Relaxed structures: InCr4NiSe8

A uniaxial stress strained InCr4NiSe8 along [001]. Positive strain is tensile. The atoms and the rest of the lattice relaxed, so that the only stress is the imposed one.

InCr4NiSe8 (F-43m), +0.75% uniaxial strain along [001], spin-polarized, relaxed in r2SCAN:
{"group": "I-4m2", "cell": {"a": 7.472, "c": 10.681}, "sites": [["Cr", "8i", 0, 0.2586, 0.3708], ["In", "2d", 0, 0.5, 0.75], ["Ni", "2a", 0, 0, 0], ["Se", "8i", 0, 0.2225, 0.6097], ["Se", "8i", 0, 0.2616, 0.1338]]}

InCr4NiSe8 (F-43m), +0.75% uniaxial strain along [001], spin-polarized, relaxed in PBEsol (doubtful):
{"group": "I-4m2", "cell": {"a": 7.347, "c": 10.496}, "sites": [["Cr", "8i", 0, 0.2615, 0.3692], ["In", "2d", 0, 0.5, 0.75], ["Ni", "2a", 0, 0, 0], ["Se", "8i", 0, 0.2187, 0.6077], ["Se", "8i", 0, 0.2582, 0.1311]]}

InCr4NiSe8 (F-43m), +1.5% uniaxial strain along [001], spin-polarized, relaxed in r2SCAN:
{"group": "I-4m2", "cell": {"a": 7.453, "c": 10.761}, "sites": [["Cr", "8i", 0, 0.2585, 0.3707], ["In", "2d", 0, 0.5, 0.75], ["Ni", "2a", 0, 0, 0], ["Se", "8i", 0, 0.2235, 0.6086], ["Se", "8i", 0, 0.2605, 0.135]]}

InCr4NiSe8 (F-43m), +1.5% uniaxial strain along [001], spin-polarized, relaxed in PBEsol (doubtful):
{"group": "I-4m2", "cell": {"a": 7.327, "c": 10.574}, "sites": [["Cr", "8i", 0, 0.2614, 0.3691], ["In", "2d", 0, 0.5, 0.75], ["Ni", "2a", 0, 0, 0], ["Se", "8i", 0, 0.2198, 0.6067], ["Se", "8i", 0, 0.2571, 0.1324]]}

InCr4NiSe8 (F-43m), +2.25% uniaxial strain along [001], spin-polarized, relaxed in r2SCAN:
{"group": "I-4m2", "cell": {"a": 7.434, "c": 10.84}, "sites": [["Cr", "8i", 0, 0.2584, 0.3706], ["In", "2d", 0, 0.5, 0.75], ["Ni", "2a", 0, 0, 0], ["Se", "8i", 0, 0.2246, 0.6076], ["Se", "8i", 0, 0.2595, 0.1361]]}

InCr4NiSe8 (F-43m), +2.25% uniaxial strain along [001], spin-polarized, relaxed in PBEsol (doubtful):
{"group": "I-4m2", "cell": {"a": 7.308, "c": 10.652}, "sites": [["Cr", "8i", 0, 0.2613, 0.3691], ["In", "2d", 0, 0.5, 0.75], ["Ni", "2a", 0, 0, 0], ["Se", "8i", 0, 0.2209, 0.6057], ["Se", "8i", 0, 0.2559, 0.1337]]}

InCr4NiSe8 (F-43m), +2.25% uniaxial strain along [001], other dimensions held, spin-polarized, relaxed in r2SCAN:
{"group": "I-4m2", "cell": {"a": 7.497, "c": 10.84}, "sites": [["Cr", "8i", 0, 0.2584, 0.3707], ["In", "2d", 0, 0.5, 0.75], ["Ni", "2a", 0, 0, 0], ["Se", "8i", 0, 0.2235, 0.6085], ["Se", "8i", 0, 0.2613, 0.1355]]}

InCr4NiSe8 (F-43m), +2.25% uniaxial strain along [001], other dimensions held, spin-polarized, relaxed in PBEsol (doubtful):
{"group": "I-4m2", "cell": {"a": 7.367, "c": 10.652}, "sites": [["Cr", "8i", 0, 0.261, 0.3693], ["In", "2d", 0, 0.5, 0.75], ["Ni", "2a", 0, 0, 0], ["Se", "8i", 0, 0.2198, 0.6065], ["Se", "8i", 0, 0.2577, 0.133]]}
